Relaxed crystal structures

La2ZnO4 (P42/ncm), relaxed in r2SCAN+U:
{"group": "P4_2/ncm", "origin": 2, "cell": {"a": 5.596, "c": 12.573}, "sites": [["Zn", "4d", 0, 0, 0], ["La", "8i", -0.0128, -0.0128, 0.3623], ["O", "4e", 0.25, 0.25, -0.0242], ["O", "4a", 0.75, 0.25, 0], ["O", "8i", 0.0496, 0.0496, 0.1822]]}

BaZnO2 (P3121), relaxed in r2SCAN+U:
{"group": "P3_121", "cell": {"a": 5.88, "c": 6.73}, "sites": [["Zn", "3a", 0.4161, 0, "1/3"], ["Ba", "3b", 0.3458, 0, "5/6"], ["O", "6c", 0.4236, 0.2967, 0.2075]]}

Sr2ZnO3 (Immm), relaxed in r2SCAN+U:
{"group": "Immm", "cell": {"a": 3.478, "b": 3.977, "c": 12.942}, "sites": [["Zn", "2a", 0, 0, 0], ["Sr", "4i", 0, 0, 0.3501], ["O", "4i", 0, 0, 0.1571], ["O", "2d", 0.5, 0, 0.5]]}

La2Zn2O5 (Pnma), relaxed in r2SCAN+U:
{"group": "Pnma", "cell": {"a": 5.545, "b": 15.869, "c": 5.682}, "sites": [["La", "8d", 0.4712, 0.1134, 0.0118], ["Zn", "4a", 0, 0, 0], ["Zn", "4c", 0.956, 0.25, 0.9487], ["O", "8d", 0.2858, 0.9826, 0.2121], ["O", "8d", 0.0353, 0.1415, 0.0811], ["O", "4c", 0.601, 0.25, 0.8775]]}

Ac2Zn2O5 (Pnma), relaxed in r2SCAN+U:
{"group": "Pnma", "cell": {"a": 5.577, "b": 16.346, "c": 5.766}, "sites": [["Ac", "8d", 0.4956, 0.1114, 0.0121], ["Zn", "4a", 0, 0, 0], ["Zn", "4c", 0.9647, 0.25, 0.9415], ["O", "8d", 0.2488, 0.9906, 0.2505], ["O", "8d", 0.0256, 0.1414, 0.062], ["O", "4c", 0.6069, 0.25, 0.8794]]}

La6Zn4O13 (Cm), relaxed in r2SCAN+U:
{"group": "Cm", "cell": {"a": 5.638, "b": 20.181, "c": 5.748, "beta": 89.65}, "sites": [["La", "2a", 0.25, 0, 0.23], ["La", "2a", 0.7067, 0, 0.7101], ["La", "4b", 0.241, 0.1808, 0.3169], ["La", "4b", 0.7273, 0.18, 0.8221], ["Zn", "4b", 0.7407, 0.0944, 0.2771], ["Zn", "4b", 0.2349, 0.1074, 0.7812], ["O", "2a", 0.8354, 0, 0.3111], ["O", "4b", 0.6571, 0.2046, 0.2476], ["O", "4b", 0.3123, 0.207, 0.7453], ["O", "4b", 0.4359, 0.0772, 0.4957], ["O", "4b", 0.5077, 0.0778, -0.0175], ["O", "4b", 1.0266, 0.1109, 1.064], ["O", "4b", -0.0541, 0.1115, 0.5774]]}

La6Zn4O13 (P1), relaxed in r2SCAN+U:
{"group": "P1", "cell": {"a": 5.693, "b": 10.701, "c": 5.536, "alpha": 89.1, "beta": 88.74, "gamma": 73.96}, "sites": [["La", "1a", 0.26, 0, 0.24], ["La", "1a", 0.7592, 0.0101, 0.7705], ["La", "1a", 0.0276, 0.3706, 0.278], ["La", "1a", 0.3804, 0.6472, 0.2541], ["La", "1a", 0.5023, 0.3761, 0.7894], ["La", "1a", 0.8517, 0.6492, 0.772], ["Zn", "1a", 0.6295, 0.206, 0.269], ["Zn", "1a", 0.1062, 0.2037, 0.7702], ["Zn", "1a", 0.8044, 0.8297, 0.2736], ["Zn", "1a", 0.3037, 0.8248, 0.7478], ["O", "1a", 0.65, 0.0267, 0.3643], ["O", "1a", 0.1765, 0.0204, 0.6606], ["O", "1a", 0.4344, 0.4048, 0.267], ["O", "1a", 0.074, 0.4112, 0.7215], ["O", "1a", 0.8592, 0.5797, 0.2069], ["O", "1a", 0.4573, 0.5955, 0.8184], ["O", "1a", 0.4133, 0.1804, -0.0325], ["O", "1a", 0.9181, 0.1913, 0.0639], ["O", "1a", 0.8098, 0.2474, 0.5542], ["O", "1a", 0.5336, 0.7863, 0.4677], ["O", "1a", 0.5904, 0.8476, 0.9711], ["O", "1a", 0.0925, 0.8378, 0.0533], ["O", "1a", 0.0361, 0.7804, 0.5463]]}

La6Zn4O13 (Ima2), relaxed in r2SCAN+U:
{"group": "Ima2", "cell": {"a": 40.556, "b": 5.651, "c": 5.63}, "sites": [["La", "4a", 0, 0, 0], ["La", "4b", 0.25, 0.0179, 0.4477], ["La", "8c", 0.0873, 0.5099, 0.5105], ["La", "8c", 0.1586, 0.016, 0.5218], ["Zn", "8c", 0.0482, 0.5037, 0.002], ["Zn", "8c", 0.2031, 0.5184, 0.4864], ["O", "4b", 0.25, 0.61, 0.5304], ["O", "8c", 0.0354, 0.7499, 0.7494], ["O", "8c", 0.0427, 0.245, 0.7571], ["O", "8c", 0.0968, 0.5677, 0.9738], ["O", "8c", 0.1384, 0.0784, 0.9509], ["O", "8c", 0.1874, 0.7192, 0.7641], ["O", "8c", 0.2067, 0.2159, 0.7053]]}

La4Zn3O9 (Cc), relaxed in r2SCAN+U:
{"group": "Cc", "cell": {"a": 27.714, "b": 5.636, "c": 5.692, "beta": 90.28}, "sites": [["La", "4a", 0.798, 0.7606, 0.475], ["La", "4a", 0.9297, 0.7586, 0.5773], ["La", "4a", 0.0655, 0.7658, 0.5301], ["La", "4a", 0.1957, 0.758, 0.4846], ["Zn", "4a", 0.862, 0.74, 0.0236], ["Zn", "4a", 0.0006, 0.7334, 0.038], ["Zn", "4a", 0.1407, 0.7513, 1.002], ["O", "4a", 0.7756, 0.8254, 0.0499], ["O", "4a", 0.8726, 0.9557, 0.3202], ["O", "4a", 0.8471, 0.5476, 0.7261], ["O", "4a", 0.9334, 0.6504, 0.9918], ["O", "4a", 1.0052, 1.0024, 0.2733], ["O", "4a", 0.0254, 0.5026, 0.7825], ["O", "4a", 0.1234, 0.9821, 0.2728], ["O", "4a", 0.1394, 0.5244, 0.7272], ["O", "4a", 0.2128, 0.8207, 0.0351]]}

Ac6Zn4O13 (Cm), relaxed in r2SCAN+U:
{"group": "Cm", "cell": {"a": 5.779, "b": 20.636, "c": 5.712, "beta": 90.02}, "sites": [["Ac", "2a", 0.25, 0, 0.245], ["Ac", "2a", 0.7421, 0, 0.7461], ["Ac", "4b", 0.2606, 0.1782, 0.2424], ["Ac", "4b", 0.7376, 0.177, 0.7608], ["Zn", "4b", 0.7529, 0.0921, 0.255], ["Zn", "4b", 0.2467, 0.1058, 0.7465], ["O", "2a", 0.8245, 0, 0.3132], ["O", "4b", 0.6936, 0.203, 0.2334], ["O", "4b", 0.3029, 0.2055, 0.7687], ["O", "4b", 0.4805, 0.0836, 0.5087], ["O", "4b", 0.4979, 0.0817, -0.0024], ["O", "4b", 0.0075, 0.0921, -0.0132], ["O", "4b", 0.9979, 0.1129, 0.5008]]}

La6Zn4O13 (Cm), relaxed in r2SCANh:
{"group": "Cm", "cell": {"a": 5.633, "b": 20.139, "c": 5.734, "beta": 89.62}, "sites": [["La", "2a", 0.25, 0, 0.23], ["La", "2a", 0.7067, 0, 0.7097], ["La", "4b", 0.2415, 0.1807, 0.3142], ["La", "4b", 0.7275, 0.1799, 0.8196], ["Zn", "4b", 0.7411, 0.0943, 0.2757], ["Zn", "4b", 0.2352, 0.1076, 0.7796], ["O", "2a", 0.8356, 0, 0.3103], ["O", "4b", 0.6572, 0.2047, 0.246], ["O", "4b", 0.3127, 0.207, 0.7441], ["O", "4b", 0.437, 0.0772, 0.4956], ["O", "4b", 0.507, 0.0779, 0.9824], ["O", "4b", 0.0261, 0.1108, 0.0615], ["O", "4b", 0.9471, 0.1115, 0.5749]]}

La4Zn3O9 (Pnma), relaxed in r2SCAN+U:
{"group": "Pnma", "cell": {"a": 5.508, "b": 28.392, "c": 5.693}, "sites": [["La", "8d", 0.7323, 0.1729, 0.0165], ["La", "8d", 0.7554, 0.0497, 0.9866], ["Zn", "8d", 0.2474, 0.11, -0.0011], ["Zn", "4c", 0.2082, 0.25, 0.9445], ["O", "8d", 0.506, 0.1025, 0.2403], ["O", "8d", 0.9828, 0.1192, 0.7658], ["O", "8d", 0.2877, 0.1898, 0.0789], ["O", "8d", 0.2411, 0.0303, 0.93], ["O", "4c", 0.8454, 0.25, 0.8844]]}

La14Zn10O31 (Pm), relaxed in r2SCAN+U:
{"group": "Pm", "cell": {"a": 5.693, "b": 24.166, "c": 5.575, "beta": 90.31}, "sites": [["La", "1a", 0.262, 0, 0.21], ["La", "1a", 0.7337, 0, 0.7365], ["La", "2c", 0.2663, 0.1498, 0.2072], ["La", "2c", 0.7326, 0.1498, 0.742], ["La", "2c", 0.2318, 0.2668, 0.7136], ["La", "2c", 0.7631, 0.2659, 0.2315], ["La", "2c", 0.2648, 0.41, 0.705], ["La", "2c", 0.73, 0.4097, 0.2064], ["Zn", "2c", 0.761, 0.076, 0.2377], ["Zn", "2c", 0.2395, 0.0887, 0.7119], ["Zn", "2c", 0.2477, 0.3362, 0.2193], ["Zn", "2c", 0.7485, 0.3365, 0.7213], ["Zn", "1b", 0.1911, 0.5, 0.1823], ["Zn", "1b", 0.8031, 0.5, 0.6835], ["O", "1a", 0.8683, 0, 0.3397], ["O", "2c", 0.6791, 0.1731, 0.1797], ["O", "2c", 0.3117, 0.1725, 0.763], ["O", "2c", 0.4757, 0.069, 0.4779], ["O", "2c", 0.505, 0.0653, 0.9765], ["O", "2c", 0.0064, 0.0724, -0.0454], ["O", "2c", 0.9912, 0.1086, 0.4672], ["O", "2c", 0.1824, 0.2437, 0.2502], ["O", "2c", 0.8145, 0.2435, 0.6973], ["O", "2c", 0.4948, 0.3295, 0.4742], ["O", "2c", 0.5026, 0.3268, -0.0256], ["O", "2c", 0.0104, 0.3445, 0.9597], ["O", "2c", 0.988, 0.3489, 0.4616], ["O", "2c", 0.3286, 0.4299, 0.2642], ["O", "2c", 0.6681, 0.4298, 0.7689], ["O", "1b", 0.1316, 0.5, 0.8229], ["O", "1b", 0.8641, 0.5, 0.3248]]}

La10Zn6O21 (Fmm2), relaxed in r2SCAN+U:
{"group": "Fmm2", "cell": {"a": 8.017, "b": 32.553, "c": 7.952}, "sites": [["La", "8c", 0, 0.1968, 0], ["La", "8c", 0, 0.1978, 0.4691], ["La", "8d", 0.2362, 0, 0.7346], ["La", "16e", 0.2325, 0.1109, 0.7362], ["Zn", "8b", 0.25, 0.25, 0.2349], ["Zn", "8c", 0, 0.0563, 0.9986], ["Zn", "8c", 0, 0.0658, 0.4746], ["O", "4a", 0, 0, 0.1036], ["O", "8b", 0.25, 0.25, 0.4851], ["O", "8c", 0, 0.0481, 0.7397], ["O", "8c", 0, 0.0806, 0.2285], ["O", "8c", 0, 0.1279, 0.5381], ["O", "8c", 0, 0.1281, 0.927], ["O", "8c", 0, 0.2406, 0.7358], ["O", "16e", 0.1981, 0.1803, 0.2358], ["O", "16e", 0.2365, 0.0526, 0.4778]]}

La10Zn6O21 (Ima2), relaxed in r2SCAN+U:
{"group": "Ima2", "cell": {"a": 66.142, "b": 5.683, "c": 5.502}, "sites": [["La", "8c", 0.0262, 0.0148, 0.4996], ["La", "8c", 0.0689, 0.5148, 0.5], ["La", "8c", 0.1213, 0.4853, 0.4973], ["La", "8c", 0.1641, 0.9862, 0.4995], ["La", "8c", 0.2168, 0.0165, 0.4846], ["Zn", "4a", 0, 0, -0.0004], ["Zn", "8c", 0.0951, 0.4999, -0.0007], ["Zn", "8c", 0.1899, 0.999, 0.9969], ["Zn", "4b", 0.25, 0.9444, 0.959], ["O", "8c", 0.9968, 0.25, 0.2497], ["O", "8c", 0.0347, 0.0681, -0.0005], ["O", "8c", 0.0605, 0.5681, -0.0012], ["O", "8c", 0.0919, 0.2509, 0.2502], ["O", "8c", 0.0983, 0.7514, 0.248], ["O", "8c", 0.1298, 0.4315, 0.0037], ["O", "8c", 0.1556, 0.9315, 0.9991], ["O", "8c", 0.1868, 0.2459, 0.2506], ["O", "8c", 0.1937, 0.7612, 0.737], ["O", "8c", 0.2241, 0.0781, 0.0377], ["O", "4b", 0.25, 0.8854, 0.5952]]}

La10Zn6O21 (P21), relaxed in r2SCAN+U:
{"group": "P2_1", "cell": {"a": 5.724, "b": 5.66, "c": 32.806, "beta": 90}, "sites": [["La", "2a", 0.747, 0.5008, 0.0564], ["La", "2a", 0.2533, 0.0016, 0.0564], ["La", "2a", 0.244, 0.5015, 0.1339], ["La", "2a", 0.7564, 0, 0.134], ["La", "2a", 0.2369, 0.5013, 0.2422], ["La", "2a", 0.7641, -0.0061, 0.2422], ["La", "2a", 0.7345, 0.5192, 0.3289], ["La", "2a", 0.2661, 0.0203, 0.3288], ["La", "2a", 0.7656, 0.4724, 0.4346], ["La", "2a", 0.2343, 0.9728, 0.4346], ["Zn", "2a", 0.7544, 0.0027, -0.0001], ["Zn", "2a", 0.2498, -0.0005, 0.1981], ["Zn", "2a", 0.7511, 0.4981, 0.1981], ["Zn", "2a", 0.7504, 0.9986, 0.3802], ["Zn", "2a", 0.25, 0.4985, 0.3806], ["Zn", "2a", 0.6961, 0.9573, 0.5], ["O", "2a", 0.0251, 0.2643, 0.0002], ["O", "2a", 0.475, 0.7328, 0], ["O", "2a", -0.0019, 0.2501, 0.0946], ["O", "2a", 0.5022, 0.7516, 0.0961], ["O", "2a", 0.0022, 0.75, 0.0942], ["O", "2a", 0.4982, 0.2516, 0.0962], ["O", "2a", 0.0037, 0.2517, 0.1888], ["O", "2a", -0.0027, 0.7516, 0.1876], ["O", "2a", 0.5027, 0.2472, 0.197], ["O", "2a", 0.4983, 0.7474, 0.1959], ["O", "2a", 0.1852, -0.0115, 0.2602], ["O", "2a", 0.8157, 0.507, 0.2602], ["O", "2a", 0.6779, -0.0261, 0.3118], ["O", "2a", 0.3235, 0.4673, 0.3116], ["O", "2a", 0.9816, 0.2665, 0.3734], ["O", "2a", 0.0192, 0.7664, 0.3732], ["O", "2a", 0.522, 0.7282, 0.3888], ["O", "2a", 0.4787, 0.2285, 0.3893], ["O", "2a", 0.8359, 0.0458, 0.4489], ["O", "2a", 0.1649, 0.5457, 0.4487], ["O", "2a", 0.6274, 0.6061, 0.5]]}

La10Zn6O21 (Pm), relaxed in r2SCAN+U:
{"group": "Pm", "cell": {"a": 5.789, "b": 16.386, "c": 5.781, "beta": 90.93}, "sites": [["La", "1a", 0.262, 0, 0.235], ["La", "1a", 0.718, 0, 0.7767], ["La", "2c", 0.2304, 0.2348, 0.2631], ["La", "2c", 0.7399, 0.2341, 0.754], ["La", "2c", 0.2391, 0.3879, 0.7625], ["La", "2c", 0.7315, 0.3873, 0.2556], ["Zn", "2c", 0.7603, 0.1036, 0.276], ["Zn", "2c", 0.2102, 0.1113, 0.7293], ["Zn", "1b", 0.2207, 0.5, 0.2726], ["Zn", "1b", 0.7414, 0.5, 0.7537], ["O", "1a", 0.8775, 0, 0.3943], ["O", "2c", 0.4582, 0.0974, 0.5359], ["O", "2c", 0.5257, 0.0999, 1.038], ["O", "2c", 0.0218, 0.0979, 0.9816], ["O", "2c", 0.9715, 0.1538, 0.4964], ["O", "2c", -0.0164, 0.3076, 0.0065], ["O", "2c", 0.4886, 0.3074, 0.5095], ["O", "2c", -0.0093, 0.3207, 0.5058], ["O", "2c", 0.4824, 0.3082, 0.0089], ["O", "1b", 0.4625, 0.5, 0.4814], ["O", "1b", 0.0176, 0.5, 0.0258], ["O", "1b", 0.9607, 0.5, 0.5265], ["O", "1b", 0.5209, 0.5, 0.9785]]}
